Relaxed surfaces of HgCd2Te3 (Cmc21)

Miller indices refer to the conventional cell with roughly a = 13.8 Å, b = 8.0 Å, c = 7.5 Å. A slab's termination, or an adsorbate's site, needn't be the most stable one. Unless it was free, the lattice is the bulk crystal's, which may come from another functional.

A (110) slab with O added as an adsorbate (8 Cd, 4 Hg, 1 O and 12 Te atoms), relaxed in r2SCAN+rVV10 with the first 16 atoms held:
25
Lattice="7.5634 0 0 0 7.9698 0 0 0 25.8857" pbc="T T F"
Te 4.711 4.517 5.729
Te 0.955 7.452 5.72
Hg 7.273 5.132 6.519
Cd 3.513 6.857 6.566
Cd 0.089 0.644 8.116
Cd 3.859 3.359 8.133
Te 4.803 0.676 8.277
Te 1.01 3.332 8.259
Te 4.805 4.637 10.491
Te 1.014 7.311 10.474
Cd 0.076 4.638 10.592
Hg 3.853 7.312 10.617
Hg 0.072 0.658 12.768
Cd 3.858 3.332 12.794
Te 4.796 0.659 12.911
Te 1.023 3.333 12.894
Te 1.106 7.206 14.943
Cd 3.999 6.992 15.077
Cd 7.441 4.579 15.192
Te 4.652 4.29 15.309
O 0.86 0.55 16.342
Cd 6.691 1.64 17.072
Hg 2.671 2.083 17.303
Te 4.491 0.154 17.631
Te 0.682 3.797 17.816

A (110) slab with O added as an adsorbate (8 Cd, 4 Hg, 1 O and 12 Te atoms), relaxed in r2SCAN+rVV10 with the first 16 atoms held:
25
Lattice="7.5634 0 0 0 7.9698 0 0 0 25.8857" pbc="T T F"
Te 4.711 4.517 5.729
Te 0.955 7.452 5.72
Hg 7.273 5.132 6.519
Cd 3.513 6.857 6.566
Cd 0.089 0.644 8.116
Cd 3.859 3.359 8.133
Te 4.803 0.676 8.277
Te 1.01 3.332 8.259
Te 4.805 4.637 10.491
Te 1.014 7.311 10.474
Cd 0.076 4.638 10.592
Hg 3.853 7.312 10.617
Hg 0.072 0.658 12.768
Cd 3.858 3.332 12.794
Te 4.796 0.659 12.911
Te 1.023 3.333 12.894
Cd 3.876 7.199 15.18
Cd 0.483 4.848 15.282
Te 1 7.595 15.253
Te 4.298 4.308 15.365
O 6.163 3.764 15.594
Cd 6.904 1.865 16.592
Hg 3.077 2.173 17.509
Te 4.912 0.253 17.621
Te 0.969 3.728 17.902

A (110) slab with S added as an adsorbate (8 Cd, 4 Hg, 1 S and 12 Te atoms), relaxed in r2SCAN+rVV10 with the first 16 atoms held:
25
Lattice="7.5634 0 0 0 7.9698 0 0 0 25.8857" pbc="T T F"
Te 4.711 4.517 5.729
Te 0.955 7.452 5.72
Hg 7.273 5.132 6.519
Cd 3.513 6.857 6.566
Cd 0.089 0.644 8.116
Cd 3.859 3.359 8.133
Te 4.803 0.676 8.277
Te 1.01 3.332 8.259
Te 4.805 4.637 10.491
Te 1.014 7.311 10.474
Cd 0.076 4.638 10.592
Hg 3.853 7.312 10.617
Hg 0.072 0.658 12.768
Cd 3.858 3.332 12.794
Te 4.796 0.659 12.911
Te 1.023 3.333 12.894
Te 1.004 7.436 15.14
Te 4.862 4.512 15.167
Cd 0.121 4.715 15.186
Cd 3.895 7.194 15.195
Hg 3.608 2.646 17.048
Cd 7.137 0.811 17.106
Te 4.485 0.181 17.741
Te 1.41 4.183 17.665
S 7.508 2.611 18.709

A (110) slab with S added as an adsorbate (8 Cd, 4 Hg, 1 S and 12 Te atoms), relaxed in r2SCAN+rVV10 with the first 16 atoms held:
25
Lattice="7.5634 0 0 0 7.9698 0 0 0 25.8857" pbc="T T F"
Te 4.711 4.517 5.729
Te 0.955 7.452 5.72
Hg 7.273 5.132 6.519
Cd 3.513 6.857 6.566
Cd 0.089 0.644 8.116
Cd 3.859 3.359 8.133
Te 4.803 0.676 8.277
Te 1.01 3.332 8.259
Te 4.805 4.637 10.491
Te 1.014 7.311 10.474
Cd 0.076 4.638 10.592
Hg 3.853 7.312 10.617
Hg 0.072 0.658 12.768
Cd 3.858 3.332 12.794
Te 4.796 0.659 12.911
Te 1.023 3.333 12.894
Te 5.101 4.67 14.926
Te 0.937 7.194 15.099
Cd 3.801 7.235 15.15
Cd 0.884 4.342 15.578
S 3.341 4.13 16.503
Cd 6.953 0.746 16.896
Hg 2.876 1.867 17.687
Te 4.536 7.734 17.822
Te 0.388 3.024 18.053

A (110) slab with S added as an adsorbate (8 Cd, 4 Hg, 1 S and 12 Te atoms), relaxed in r2SCAN+rVV10 with the first 16 atoms held:
25
Lattice="7.5634 0 0 0 7.9698 0 0 0 25.8857" pbc="T T F"
Te 4.711 4.517 5.729
Te 0.955 7.452 5.72
Hg 7.273 5.132 6.519
Cd 3.513 6.857 6.566
Cd 0.089 0.644 8.116
Cd 3.859 3.359 8.133
Te 4.803 0.676 8.277
Te 1.01 3.332 8.259
Te 4.805 4.637 10.491
Te 1.014 7.311 10.474
Cd 0.076 4.638 10.592
Hg 3.853 7.312 10.617
Hg 0.072 0.658 12.768
Cd 3.858 3.332 12.794
Te 4.796 0.659 12.911
Te 1.023 3.333 12.894
Cd 3.852 7.375 15.236
Te 3.944 4.519 15.258
Te 0.979 7.509 15.25
Cd 0.64 4.667 15.485
S 5.96 3.881 16.427
Cd 7.067 1.476 16.897
Te 4.983 7.822 17.788
Hg 3.198 1.809 17.868
Te 1.125 3.401 18.187

A (110) slab with S added as an adsorbate (8 Cd, 4 Hg, 1 S and 12 Te atoms), relaxed in r2SCAN+rVV10 with the first 16 atoms held:
25
Lattice="7.5634 0 0 0 7.9698 0 0 0 25.8857" pbc="T T F"
Te 4.711 4.517 5.729
Te 0.955 7.452 5.72
Hg 7.273 5.132 6.519
Cd 3.513 6.857 6.566
Cd 0.089 0.644 8.116
Cd 3.859 3.359 8.133
Te 4.803 0.676 8.277
Te 1.01 3.332 8.259
Te 4.805 4.637 10.491
Te 1.014 7.311 10.474
Cd 0.076 4.638 10.592
Hg 3.853 7.312 10.617
Hg 0.072 0.658 12.768
Cd 3.858 3.332 12.794
Te 4.796 0.659 12.911
Te 1.023 3.333 12.894
Te 4.972 4.7 14.99
Te 0.929 7.18 15.021
Cd 3.785 7.251 15.153
Cd 0.212 4.425 15.372
Cd 1.267 0.949 17.15
Hg 3.93 3.34 17.166
S 3.587 7.742 17.642
Te 1.222 3.591 17.828
Te 5.397 1.291 18.259

A (110) slab with S added as an adsorbate (8 Cd, 4 Hg, 1 S and 12 Te atoms), relaxed in r2SCAN+rVV10 with the first 16 atoms held:
25
Lattice="7.5634 0 0 0 7.9698 0 0 0 25.8857" pbc="T T F"
Te 4.711 4.517 5.729
Te 0.955 7.452 5.72
Hg 7.273 5.132 6.519
Cd 3.513 6.857 6.566
Cd 0.089 0.644 8.116
Cd 3.859 3.359 8.133
Te 4.803 0.676 8.277
Te 1.01 3.332 8.259
Te 4.805 4.637 10.491
Te 1.014 7.311 10.474
Cd 0.076 4.638 10.592
Hg 3.853 7.312 10.617
Hg 0.072 0.658 12.768
Cd 3.858 3.332 12.794
Te 4.796 0.659 12.911
Te 1.023 3.333 12.894
Cd 7.468 4.752 15.065
Te 1.091 7.343 15.112
Te 4.671 4.446 15.224
Cd 3.959 7.151 15.18
Cd 7.349 1.126 16.799
Te 4.859 0.208 17.659
Hg 3.701 2.593 17.714
Te 0.128 3.744 17.727
S 2.321 4.345 18.55

A (110) slab (8 Cd, 4 Hg and 12 Te atoms), relaxed in r2SCAN+rVV10 with the first 16 atoms held:
24
Lattice="7.5634 0 0 0 7.9698 0 0 0 25.8857" pbc="T T F"
Te 4.711 4.517 5.729
Te 0.955 7.452 5.72
Hg 7.273 5.132 6.519
Cd 3.513 6.857 6.566
Cd 0.089 0.644 8.116
Cd 3.859 3.359 8.133
Te 4.803 0.676 8.277
Te 1.01 3.332 8.259
Te 4.805 4.637 10.491
Te 1.014 7.311 10.474
Cd 0.076 4.638 10.592
Hg 3.853 7.312 10.617
Hg 0.072 0.658 12.768
Cd 3.858 3.332 12.794
Te 4.796 0.659 12.911
Te 1.023 3.333 12.894
Te 4.788 4.64 15.125
Te 1.017 7.29 15.106
Cd 0.073 4.607 15.25
Cd 3.863 7.327 15.263
Cd 7.295 1.11 16.816
Hg 3.489 2.835 16.856
Te 0.928 3.449 17.649
Te 4.736 0.517 17.657
